Relaxed structures from a DFT study of interstitial Ir in Al3Ir (P63/mmc)

They can include metastable forms and reference structures, such as a clean host or a free molecule. Learned potentials proposed many of the starting structures, and made any amorphous part.

A periodic cell (Al144Ir49), relaxed in r2SCAN:
193
Lattice="12.8153 -7.3989 0 0 14.7978 0 0 0 15.4911" pbc="T T T"
Al 8.44 -2.404 0.564
Al 6.42 1.234 0.616
Al 10.683 1.191 0.62
Al 2.106 1.252 0.62
Al 4.274 4.923 0.616
Al 8.542 4.937 0.616
Al 0.114 4.992 0.564
Al 10.684 8.505 0.564
Al 2.133 8.633 0.616
Al 6.447 8.65 0.62
Al 0.011 12.335 0.616
Al 4.277 12.321 0.616
Al 10.684 -3.701 1.011
Ir 6.383 -1.218 1.922
Ir 10.684 -1.166 1.854
Al 4.254 0.011 1.919
Ir 0.064 2.429 1.852
Ir 4.282 2.469 1.932
Ir 8.541 2.467 1.932
Al 6.412 3.698 1.923
Al 10.684 3.672 1.919
Ir 10.684 6.13 1.922
Ir 2.17 6.181 1.922
Ir 6.414 6.157 1.932
Al 4.299 7.41 1.92
Ir 8.488 9.829 1.855
Ir 0.011 9.866 1.932
Ir 4.271 9.868 1.932
Al 2.14 11.096 1.924
Ir 2.139 13.555 1.932
Al 6.405 -3.696 1.982
Al 8.54 0.002 1.985
Al 2.148 3.702 1.986
Al 0.012 7.401 1.983
Al 8.549 7.388 1.984
Al 0.005 14.787 1.983
Al 4.268 -2.465 3.247
Al 8.517 -2.451 3.245
Al 6.405 1.238 3.247
Al 4.286 4.933 3.247
Al 8.546 4.921 3.247
Al 0.037 4.95 3.245
Al 2.147 8.636 3.247
Al 10.686 8.593 3.245
Al 0.006 12.321 3.247
Al 2.107 1.25 3.263
Al 10.685 1.193 3.263
Al 6.445 8.65 3.263
Ir 10.687 -3.702 3.411
Al 8.613 -4.899 4.471
Al 12.758 -4.897 4.47
Al 10.683 -1.308 4.47
Al 2.156 -1.23 4.485
Al 6.405 -1.23 4.493
Al 4.278 2.449 4.485
Al 8.561 2.474 4.485
Al 12.807 2.475 4.485
Al 2.149 6.168 4.494
Al 6.397 6.17 4.485
Al 10.683 6.155 4.494
Al 4.273 9.847 4.485
Al 0.019 0.012 5.738
Al 8.567 0.004 5.742
Al 12.8 0.004 5.738
Al 2.135 3.678 5.74
Al 8.533 7.411 5.742
Al 6.416 11.077 5.74
Al 4.297 -0.014 5.843
Ir 2.179 1.209 5.82
Ir 6.419 1.238 5.793
Ir 10.684 1.276 5.82
Al 6.412 3.698 5.799
Al 10.684 3.722 5.843
Ir 4.278 4.922 5.793
Ir 8.539 4.934 5.793
Al 4.255 7.385 5.843
Ir 2.133 8.636 5.793
Ir 6.373 8.608 5.82
Al 2.14 11.097 5.801
Ir 0.013 12.332 5.793
Ir 4.274 12.321 5.793
Al 10.683 -3.701 5.908
Ir 8.477 -2.428 5.909
Ir 0.073 4.971 5.909
Ir 10.683 8.549 5.909
Al 6.446 -1.256 7.124
Al 10.684 -1.216 7.121
Al 8.539 2.444 7.115
Al 0.02 2.454 7.121
Al 4.262 2.482 7.115
Al 2.104 6.144 7.124
Al 6.434 6.167 7.116
Al 10.685 6.204 7.124
Al 0.012 9.841 7.115
Al 4.291 9.881 7.116
Al 8.531 9.855 7.122
Al 2.117 13.567 7.115
Al 4.272 -2.447 8.348
Al 6.392 1.223 8.348
Al 8.565 4.918 8.348
Al 12.803 4.916 8.348
Al 4.279 4.952 8.348
Al 2.16 8.623 8.348
Al 10.683 -6.141 8.385
Al 8.571 -2.48 8.386
Al 12.797 -2.482 8.386
Al 2.146 1.228 8.366
Al 10.683 1.238 8.366
Al 6.406 8.626 8.366
Al 6.411 -3.695 9.659
Al 10.683 -3.701 9.705
Ir 6.397 -1.227 9.681
Ir 10.684 -1.232 9.694
Al 4.263 0.006 9.695
Al 8.542 -0.004 9.661
Ir 0.007 2.463 9.693
Ir 4.274 2.472 9.672
Ir 8.543 2.459 9.672
Al 2.141 3.704 9.661
Al 6.412 3.698 9.664
Al 10.684 3.682 9.695
Ir 10.684 6.147 9.68
Ir 2.154 6.172 9.68
Ir 6.419 6.162 9.672
Al 0.01 7.394 9.659
Al 4.289 7.405 9.695
Al 8.553 7.393 9.661
Ir 0.009 9.858 9.672
Ir 4.278 9.871 9.672
Ir 8.545 9.862 9.694
Al 2.14 11.097 9.666
Ir 2.133 13.561 9.672
Al -0.001 14.792 9.659
Al 4.275 -2.467 10.989
Al 8.535 -2.461 10.985
Al 2.109 1.249 11.003
Al 6.41 1.233 10.989
Al 10.684 1.195 11.004
Al 0.017 4.939 10.985
Al 4.278 4.932 10.989
Al 8.547 4.928 10.989
Al 2.141 8.631 10.989
Al 6.443 8.649 11.004
Al 10.684 8.615 10.985
Al 0.004 12.329 10.989
Al 6.417 -1.238 12.224
Al 4.276 2.468 12.229
Al 8.544 2.462 12.229
Al 2.135 6.16 12.224
Al 6.415 6.162 12.229
Al 10.683 6.17 12.224
Al 0.008 9.862 12.229
Al 4.275 9.867 12.23
Al 2.137 13.56 12.229
Al 8.604 -4.903 12.252
Al 12.764 -4.902 12.251
Al 10.683 -1.299 12.252
Ir 4.268 -2.464 13.548
Ir 8.491 -2.435 13.494
Al 0.014 -0.005 13.548
Al 4.271 0.001 13.521
Al 8.55 0.008 13.55
Ir 2.148 1.227 13.549
Ir 6.405 1.236 13.548
Ir 10.684 1.241 13.55
Al 2.148 3.691 13.549
Al 10.684 3.692 13.521
Ir 4.284 4.935 13.548
Ir 8.547 4.922 13.548
Ir 0.061 4.964 13.494
Al 0.003 7.407 13.548
Al 4.281 7.4 13.521
Al 8.538 7.394 13.55
Ir 2.148 8.635 13.548
Ir 6.404 8.626 13.55
Ir 10.684 8.564 13.494
Al 6.404 11.09 13.548
Ir 0.005 12.321 13.548
Al 6.412 3.698 13.56
Al 2.14 11.097 13.561
Al 10.684 -3.701 13.795
Al 6.365 -1.209 14.841
Al 10.684 6.111 14.841
Al 2.186 6.191 14.841
Al 8.582 -4.914 14.865
Al 12.785 -4.915 14.864
Al 10.685 -1.275 14.865
Al 2.147 -1.224 14.87
Al 4.271 2.453 14.87
Al 8.56 2.466 14.87
Al 12.807 2.464 14.87
Al 6.405 6.174 14.87
Al 4.282 9.852 14.87

A periodic cell (Al144Ir49), relaxed in r2SCAN:
193
Lattice="12.8153 -7.3989 0 0 14.7978 0 0 0 15.4911" pbc="T T T"
Al 10.732 -6.187 0.633
Al 8.521 -2.486 0.627
Al 12.783 -2.164 0.567
Al 2.108 1.074 0.628
Al 10.731 1.195 0.617
Al 6.376 1.265 0.604
Al 8.451 4.958 0.617
Al 4.3 12.244 0.622
Al 0.013 12.333 0.628
Al 4.337 4.791 0.745
Al 1.892 8.627 0.669
Al 6.547 8.74 0.693
Al 4.272 7.441 1.06
Al 2.039 3.65 1.205
Ir 4.343 2.292 1.829
Al 10.611 3.735 1.844
Ir 2.065 6.302 1.814
Ir 8.675 -4.855 1.888
Al 10.783 -3.639 1.882
Ir 6.418 -1.273 1.945
Ir 10.649 -1.176 1.895
Al 8.519 0.01 1.895
Ir 8.506 2.474 1.945
Ir 12.688 2.526 1.872
Ir 2.123 13.417 1.907
Ir 12.778 -5.055 1.981
Al 4.235 -0.093 1.953
Ir 6.477 6.173 1.95
Ir 10.659 6.188 1.953
Al 8.546 7.476 2.03
Ir 4.33 9.913 1.96
Al 2.107 10.972 2.008
Al 6.481 -3.737 2.093
Al 6.356 3.696 2.103
Al 0.038 14.727 2.063
Al 12.807 0.062 2.264
Al 6.385 1.158 3.226
Al 10.616 1.302 3.249
Al 0.257 4.699 3.203
Al 8.611 4.932 3.23
Al 4.232 12.348 3.236
Al 10.659 -6.111 3.26
Al 8.645 -2.461 3.261
Al 2.235 1.571 3.292
Al 12.787 4.841 3.267
Al 4.327 5.957 3.317
Al 2.838 8.288 3.294
Al 5.81 8.266 3.333
Ir 2.832 4.136 3.45
Al 10.83 -1.224 4.435
Al 2.076 -1.14 4.448
Al 0.161 9.701 4.385
Al 8.367 9.794 4.409
Al 12.792 -5.037 4.543
Al 6.43 -1.298 4.487
Al 8.481 2.469 4.494
Al 4.464 2.611 4.461
Al 1.921 6.189 4.539
Al 10.707 6.204 4.5
Al 6.576 6.029 4.579
Al 4.316 10.033 4.56
Al 4.281 7.401 5.515
Al 10.633 -3.731 5.721
Al 4.267 0.038 5.709
Al 2.135 3.677 5.732
Al 10.728 3.665 5.695
Ir 8.526 -2.473 5.82
Ir 4.285 -2.443 5.804
Al 8.563 -0.026 5.764
Ir 6.438 1.214 5.81
Ir 10.667 1.222 5.807
Ir 8.61 4.909 5.811
Ir 12.814 4.933 5.825
Ir 10.675 8.609 5.832
Ir 2.12 8.66 5.83
Al 2.134 11.126 5.803
Al 6.412 -3.69 5.918
Ir 12.727 -2.474 5.855
Al 12.803 -0.002 5.922
Ir 2.086 1.152 5.891
Al 8.55 7.387 5.86
Al 12.788 7.372 5.913
Ir 6.442 8.657 5.852
Al 6.466 3.68 5.972
Ir 4.381 4.914 5.953
Al 8.584 -4.936 7.093
Al 12.814 -4.886 7.142
Al 10.644 -1.288 7.096
Al 2.187 -1.233 7.11
Al 6.385 -1.179 7.118
Al 4.198 2.445 7.116
Al 8.624 2.443 7.125
Al 12.806 2.503 7.074
Al 2.257 6.144 7.133
Al 10.662 6.095 7.136
Al 4.247 9.744 7.145
Al 6.29 6.248 7.164
Al 8.506 -2.477 8.362
Al 2.098 1.213 8.394
Al 10.725 1.188 8.354
Al 6.404 1.282 8.359
Al 4.295 4.871 8.418
Al 8.482 4.933 8.363
Al 0.021 4.981 8.368
Al 2.072 8.61 8.367
Al 10.69 8.6 8.373
Al 6.45 8.677 8.389
Al 0.03 12.339 8.366
Al 4.289 12.282 8.358
Al 10.688 -3.695 9.639
Al 4.262 -0.02 9.646
Al 10.668 3.698 9.63
Al 4.275 7.393 9.648
Ir 8.554 -4.926 9.674
Al 6.411 -3.702 9.735
Ir 6.4 -1.241 9.677
Ir 10.662 -1.229 9.673
Al 8.527 0.003 9.659
Al 12.808 -0.008 9.744
Ir 4.269 2.45 9.699
Ir 0.002 2.457 9.707
Ir 8.536 2.465 9.679
Ir 12.802 2.459 9.657
Al 2.135 3.691 9.695
Ir 2.138 6.161 9.704
Ir 6.414 6.168 9.714
Ir 10.68 6.161 9.69
Al 8.554 7.404 9.703
Ir 4.279 9.856 9.698
Al 2.133 11.073 9.683
Ir 2.129 13.537 9.687
Al -0.001 14.786 9.724
Al 6.404 3.696 9.751
Al 10.697 -6.124 11.011
Al 8.569 -2.462 10.996
Al 2.155 1.224 11.005
Al 6.366 1.206 11
Al 10.641 1.256 10.987
Al -0.001 4.902 10.997
Al 8.557 4.946 11.009
Al 12.793 4.901 10.998
Al 4.257 4.958 11.025
Al 2.171 8.604 11.007
Al 6.393 8.6 11.016
Al 4.245 12.319 11.004
Al 6.405 -1.267 12.238
Al 10.706 -1.217 12.221
Al 8.498 2.471 12.24
Al 10.693 6.196 12.249
Al 0.012 9.822 12.213
Al 8.51 9.856 12.232
Al 2.099 13.571 12.238
Al 0.062 2.467 12.294
Al 4.23 2.512 12.266
Al 2.13 6.133 12.29
Al 6.379 6.155 12.291
Al 4.287 9.834 12.287
Al 10.666 -3.719 13.507
Ir 4.271 -2.459 13.547
Ir 8.534 -2.461 13.545
Ir 12.741 -2.455 13.512
Al 4.277 -0.005 13.517
Al 8.533 0 13.517
Ir 2.131 1.169 13.525
Ir 6.414 1.215 13.537
Ir 10.661 1.236 13.534
Al 10.671 3.698 13.494
Ir 4.298 4.901 13.531
Ir 12.803 4.932 13.546
Ir 10.662 8.611 13.547
Ir 2.083 8.673 13.529
Ir 6.473 8.67 13.547
Al 2.137 11.102 13.537
Al 12.812 -0.005 13.61
Al 6.407 3.688 13.623
Ir 8.551 4.916 13.556
Al 8.54 7.376 13.567
Al 12.802 7.405 13.623
Al 6.397 11.102 13.615
Al 2.115 3.703 13.835
Al 4.28 7.415 13.766
Al 10.6 -1.235 14.834
Al 12.762 2.516 14.827
Al 8.611 -4.932 14.85
Al 6.397 -1.218 14.885
Al 4.21 2.423 14.865
Al 8.569 2.457 14.887
Al 10.657 6.138 14.894
Al 2.266 6.184 14.882
Al 6.33 6.232 14.915
Al 4.23 9.764 14.93
Al 2.166 13.499 14.858
Al 0.018 2.557 14.951

A periodic cell (Al144Ir49), relaxed in r2SCAN:
193
Lattice="12.8153 -7.3989 0 0 14.7978 0 0 0 15.4911" pbc="T T T"
Al 8.527 -2.466 0.597
Al 2.135 1.25 0.601
Al 6.447 1.225 0.609
Al 10.68 1.184 0.619
Al 0.046 4.906 0.607
Al 4.298 4.911 0.603
Al 8.552 4.973 0.6
Al 2.121 8.648 0.61
Al 6.445 8.632 0.59
Al 10.666 8.602 0.581
Al 0.028 12.342 0.61
Al 4.229 12.321 0.595
Al 10.685 -3.705 1.854
Ir 2.144 -1.231 1.899
Ir 6.413 -1.234 1.916
Ir 10.685 -1.243 1.928
Al 0.009 -0.001 1.913
Al 4.284 0.001 1.882
Ir 0.018 2.467 1.907
Ir 4.301 2.47 1.919
Ir 8.558 2.454 1.949
Al 6.433 3.705 1.924
Al 10.691 3.693 1.862
Ir 2.148 6.159 1.93
Ir 6.413 6.172 1.908
Ir 10.684 6.166 1.902
Al 0.007 7.38 1.949
Al 4.274 7.399 1.871
Ir 0.006 9.844 1.933
Ir 4.262 9.867 1.932
Ir 8.54 9.865 1.892
Al 6.4 11.1 1.904
Al 8.552 -0.013 1.977
Al 2.16 3.697 1.96
Al 8.548 7.4 1.959
Al 2.129 11.099 1.967
Al 10.722 -6.119 3.188
Al 8.576 -2.524 3.244
Al 12.776 -2.499 3.248
Al 4.295 -2.445 3.234
Al 2.174 1.206 3.213
Al 6.387 1.25 3.24
Al 8.597 4.884 3.239
Al 12.764 4.922 3.238
Al 4.307 4.969 3.249
Al 2.166 8.601 3.244
Al 6.348 8.641 3.218
Al 10.697 1.292 3.252
Al 8.532 9.718 4.442
Al 6.479 -1.217 4.471
Al 10.661 -1.155 4.481
Al 0.056 2.408 4.49
Al 8.517 2.436 4.533
Al 4.248 2.506 4.497
Al 2.101 6.115 4.488
Al 6.527 6.2 4.462
Al 10.64 6.279 4.473
Al 0.066 9.858 4.511
Al 4.256 9.898 4.513
Al 2.096 13.536 4.464
Al 10.668 -3.643 5.633
Ir 10.641 -6.066 5.653
Al 6.416 -3.692 5.747
Al 4.311 -0.014 5.692
Ir 2.233 1.226 5.716
Al 10.689 3.686 5.684
Al 4.263 7.393 5.688
Ir 4.296 -2.463 5.775
Ir 8.532 -2.401 5.796
Ir 6.41 1.227 5.781
Ir 10.696 1.224 5.8
Al 6.386 3.679 5.804
Ir 4.247 4.928 5.802
Ir 8.528 4.9 5.777
Ir 0.003 4.965 5.797
Al 0.014 7.425 5.843
Ir 2.151 8.616 5.786
Ir 6.37 8.645 5.754
Ir 0.053 12.255 5.752
Al 0.02 0.006 5.877
Al 8.551 0.055 5.911
Al 2.107 3.672 5.897
Al 2.188 11.069 5.885
Al 8.538 7.402 6.091
Al 8.58 -4.723 7.027
Al 6.242 6.116 7.046
Al 12.594 -4.842 7.145
Al 10.71 -1.294 7.113
Al 2.242 -1.206 7.063
Al 6.363 -1.232 7.107
Al 10.768 5.965 7.068
Al 2.183 6.213 7.12
Al 4.221 2.363 7.159
Al 12.734 2.59 7.172
Al 8.608 2.683 7.222
Al 4.423 9.744 7.197
Ir 12.087 7.781 8.157
Al 1.791 1.143 8.313
Al 6.503 1.251 8.34
Al 8.491 5.707 8.313
Al 9.763 8.163 8.289
Al 7.023 8.295 8.273
Al 2.081 8.712 8.345
Al 4.237 12.282 8.347
Al 8.511 -2.412 8.377
Al 10.653 1.139 8.357
Al 0.078 4.946 8.381
Al 4.279 4.885 8.371
Al 0.076 12.673 8.402
Al 10.633 3.657 9.342
Al 10.709 -3.747 9.503
Al 4.316 0.064 9.544
Al 4.268 7.476 9.513
Ir 2.263 -1.209 9.626
Al 6.534 3.733 9.599
Ir 6.339 6.188 9.646
Al 6.341 11.058 9.577
Ir 8.503 -4.88 9.656
Ir 6.401 -1.266 9.653
Ir 10.693 -1.274 9.661
Ir 8.558 2.322 9.734
Ir 12.783 2.406 9.712
Ir 4.409 2.525 9.699
Al 2.236 3.709 9.653
Ir 2.166 6.19 9.661
Al 0.005 7.367 9.712
Ir 4.14 9.936 9.718
Al 2.033 11.153 9.723
Al 8.549 -0.081 9.762
Ir 0.117 2.611 9.778
Ir 10.598 6.033 9.793
Al 0.094 14.734 10.4
Al 8.507 7.373 10.547
Al 10.771 -6.044 10.858
Al 8.672 4.719 10.938
Al 6.246 8.695 10.914
Al 8.569 -2.564 10.989
Al 12.805 -2.515 11.003
Al 4.266 -2.415 10.974
Al 6.402 1.239 10.979
Al 2.289 1.284 10.978
Al 10.688 1.293 10.989
Al 12.572 4.749 11.038
Al 4.335 4.997 10.985
Al 2.166 8.618 10.98
Al 2.051 13.53 12.147
Al 6.445 -1.243 12.204
Al 10.676 -1.211 12.21
Al 0.069 2.428 12.232
Al 4.316 2.521 12.24
Al 2.129 6.144 12.213
Al 6.518 6.176 12.168
Al 10.602 6.265 12.215
Al 8.527 9.759 12.182
Al 4.239 9.919 12.247
Al 8.529 2.391 12.271
Al 0.043 9.793 12.264
Al 8.527 7.393 13.332
Al 0.009 14.773 13.263
Al 6.431 -3.696 13.531
Al 10.691 -3.698 13.474
Ir 8.556 -2.456 13.541
Al 4.275 -0.018 13.474
Al 10.687 3.695 13.487
Al 4.276 7.383 13.482
Ir 10.695 -6.132 13.566
Ir 4.3 -2.475 13.55
Al 8.55 -0.011 13.604
Ir 6.415 1.218 13.552
Ir 10.688 1.211 13.563
Ir 2.195 1.257 13.572
Al 2.139 3.701 13.58
Al 6.406 3.694 13.561
Ir 0.013 4.943 13.561
Ir 4.267 4.923 13.55
Ir 8.536 4.862 13.569
Al 0.007 7.386 13.581
Ir 2.137 8.617 13.553
Ir 6.344 8.666 13.55
Al 2.161 11.092 13.591
Ir 0.029 12.258 13.584
Al 12.798 -4.996 14.831
Al 2.107 -1.184 14.803
Al 6.376 -1.241 14.849
Al 6.428 6.19 14.811
Al 10.712 6.172 14.807
Al 8.569 9.841 14.806
Al 10.7 -1.28 14.857
Al 4.286 2.427 14.859
Al 8.578 2.494 14.884
Al 12.789 2.477 14.877
Al 2.169 6.176 14.859
Al 4.298 9.836 14.865

A periodic cell (Al144Ir49), relaxed in r2SCAN:
193
Lattice="12.8153 -7.3989 0 0 14.7978 0 0 0 15.4911" pbc="T T T"
Al 10.758 -6.145 0.621
Al 8.571 -2.52 0.619
Al 12.769 -2.467 0.627
Al 4.311 -2.412 0.64
Al 2.142 1.186 0.595
Al 6.372 1.236 0.643
Al 10.709 1.355 0.592
Al 8.666 4.85 0.573
Al 4.294 5.003 0.601
Al 12.699 4.955 0.603
Al 6.332 8.655 0.611
Al 2.15 8.595 0.663
Al 8.544 -0.01 1.82
Ir 0.055 2.548 1.846
Al 2.168 3.727 1.824
Ir 10.575 6.184 1.784
Al 8.49 7.418 1.765
Al 2.153 11.1 1.814
Ir 8.517 -4.913 1.927
Ir 10.671 -1.257 1.932
Ir 2.229 -1.226 1.882
Ir 6.429 -1.227 1.917
Ir 8.514 2.441 1.885
Ir 4.281 2.49 1.905
Al 6.406 3.711 1.876
Ir 2.142 6.166 1.912
Ir 6.346 6.189 1.926
Al 0.007 7.372 1.933
Ir 0.021 9.837 1.907
Ir 4.289 9.876 1.93
Al 6.392 -3.674 1.972
Al 10.689 -3.738 2.028
Al 0.006 0.022 2.006
Al 4.323 0.031 2.015
Al 4.228 7.433 2.042
Al 10.675 3.697 2.222
Al 8.526 -2.402 3.25
Al 10.641 1.065 3.177
Al 2.164 1.337 3.193
Al 4.249 4.894 3.237
Al 8.38 5.069 3.158
Al 6.475 8.629 3.243
Al 0.218 12.309 3.198
Al 6.589 1.305 3.328
Al 0.064 4.84 3.289
Al 10.492 8.487 3.276
Al 4.127 12.323 3.301
Al 1.98 8.795 3.352
Ir 12.125 6.963 4.289
Al 12.721 -5.269 4.445
Al 9.146 2.833 4.403
Al 12.118 2.81 4.443
Al 10.629 5.142 4.419
Al 8.571 -4.858 4.511
Al 6.311 -1.239 4.475
Al 10.723 -1.25 4.501
Al 1.884 -1 4.533
Al 4.297 2.412 4.477
Al 6.345 6.166 4.507
Al 2.169 6.256 4.471
Al 4.34 9.796 4.487
Al 2.15 11.036 5.477
Al 8.475 0.037 5.644
Al 8.6 7.403 5.634
Al 6.41 3.622 5.707
Al 2.103 3.769 5.675
Al 0.034 7.525 5.729
Al 6.437 -3.71 5.841
Al 10.72 -3.607 5.784
Ir 8.538 -2.427 5.792
Ir 6.28 1.155 5.848
Ir 10.627 1.186 5.777
Ir 2.178 1.354 5.756
Ir 4.297 4.91 5.783
Ir 8.479 4.925 5.787
Ir 0.018 5.08 5.829
Ir 6.449 8.624 5.792
Ir 4.307 12.274 5.841
Ir 10.612 -5.991 5.909
Al 4.173 -0.061 5.854
Al 4.345 7.363 5.893
Ir 2.268 8.572 5.864
Ir 0.076 12.195 5.923
Al 0.101 0.049 6.534
Al 10.684 3.657 6.677
Al 8.409 2.359 7.044
Al 10.619 6.307 6.991
Al 6.435 -1.214 7.11
Al 10.656 -1.146 7.115
Al 4.224 2.487 7.104
Al 0.032 2.625 7.109
Al 6.505 6.14 7.12
Al 2.128 6.164 7.109
Al 8.58 9.834 7.133
Al 0.247 9.869 7.068
Al 4.225 9.902 7.12
Al 2.174 13.264 7.17
Al 8.559 -2.482 8.343
Al 2.123 1.143 8.277
Al 10.725 1.334 8.298
Al 8.626 4.867 8.313
Al 12.691 4.914 8.345
Al 4.299 4.96 8.334
Al 6.387 8.64 8.341
Al 10.746 -6.123 8.363
Al 4.355 -2.465 8.394
Al 12.79 -2.401 8.37
Al 6.345 1.232 8.378
Al 2.194 8.582 8.401
Al 0.026 -0.004 9.392
Al 10.676 3.683 9.462
Al 8.559 -0.004 9.613
Al 2.153 3.694 9.605
Al 8.548 7.41 9.606
Al 2.144 11.103 9.618
Ir 8.541 -4.915 9.691
Al 6.423 -3.699 9.711
Al 10.679 -3.695 9.711
Ir 2.214 -1.244 9.715
Ir 6.422 -1.239 9.683
Ir 10.685 -1.241 9.68
Al 4.29 0.019 9.721
Ir 8.483 2.428 9.681
Ir 0.009 2.531 9.703
Ir 4.294 2.487 9.68
Al 6.416 3.722 9.661
Ir 2.152 6.166 9.682
Ir 6.405 6.182 9.672
Ir 10.658 6.197 9.697
Al 0.004 7.395 9.691
Al 4.285 7.4 9.734
Ir 0.057 9.824 9.699
Ir 4.295 9.862 9.694
Al 2.078 1.232 10.934
Al 10.669 1.264 10.941
Al 8.577 4.943 10.937
Al 0.011 12.365 10.937
Al 8.551 -2.433 10.99
Al 6.446 1.242 10.995
Al 0.041 4.926 10.989
Al 4.263 4.902 10.979
Al 6.458 8.627 10.988
Al 10.727 8.586 10.962
Al 2.129 8.675 11.014
Al 4.25 12.316 11.007
Al 8.59 -4.905 12.228
Al 12.801 -4.924 12.223
Al 2.141 -1.203 12.231
Al 6.387 -1.237 12.232
Al 10.711 -1.221 12.224
Al 4.259 2.425 12.216
Al 8.563 2.498 12.211
Al 12.785 2.495 12.221
Al 10.698 6.14 12.203
Al 2.163 6.197 12.23
Al 6.399 6.152 12.219
Al 4.314 9.842 12.24
Ir 10.688 -6.149 13.529
Al 0.006 0.008 13.533
Al 8.545 0.003 13.493
Ir 2.139 1.242 13.521
Ir 10.677 1.242 13.53
Al 2.142 3.711 13.504
Al 6.402 3.695 13.524
Ir 4.276 4.938 13.537
Ir 8.542 4.93 13.514
Ir 0.012 4.96 13.541
Al 0.008 7.424 13.545
Al 8.551 7.402 13.477
Ir 6.419 8.633 13.549
Al 2.148 11.106 13.484
Ir 0.002 12.336 13.523
Al 6.428 -3.702 13.569
Al 10.694 -3.679 13.582
Ir 4.294 -2.471 13.555
Ir 8.556 -2.459 13.551
Al 4.268 -0.005 13.588
Ir 6.402 1.226 13.554
Al 10.681 3.705 13.58
Al 4.288 7.4 13.598
Ir 2.154 8.639 13.571
Al 8.506 2.421 14.839
Al 0.042 2.486 14.834
Al 10.662 6.227 14.81
Al 6.45 -1.222 14.866
Al 10.667 -1.184 14.87
Al 4.266 2.498 14.855
Al 2.111 6.158 14.862
Al 6.474 6.165 14.865
Al 8.552 9.816 14.869
Al 0.069 9.886 14.86
Al 4.231 9.91 14.874
Al 2.12 13.516 14.86
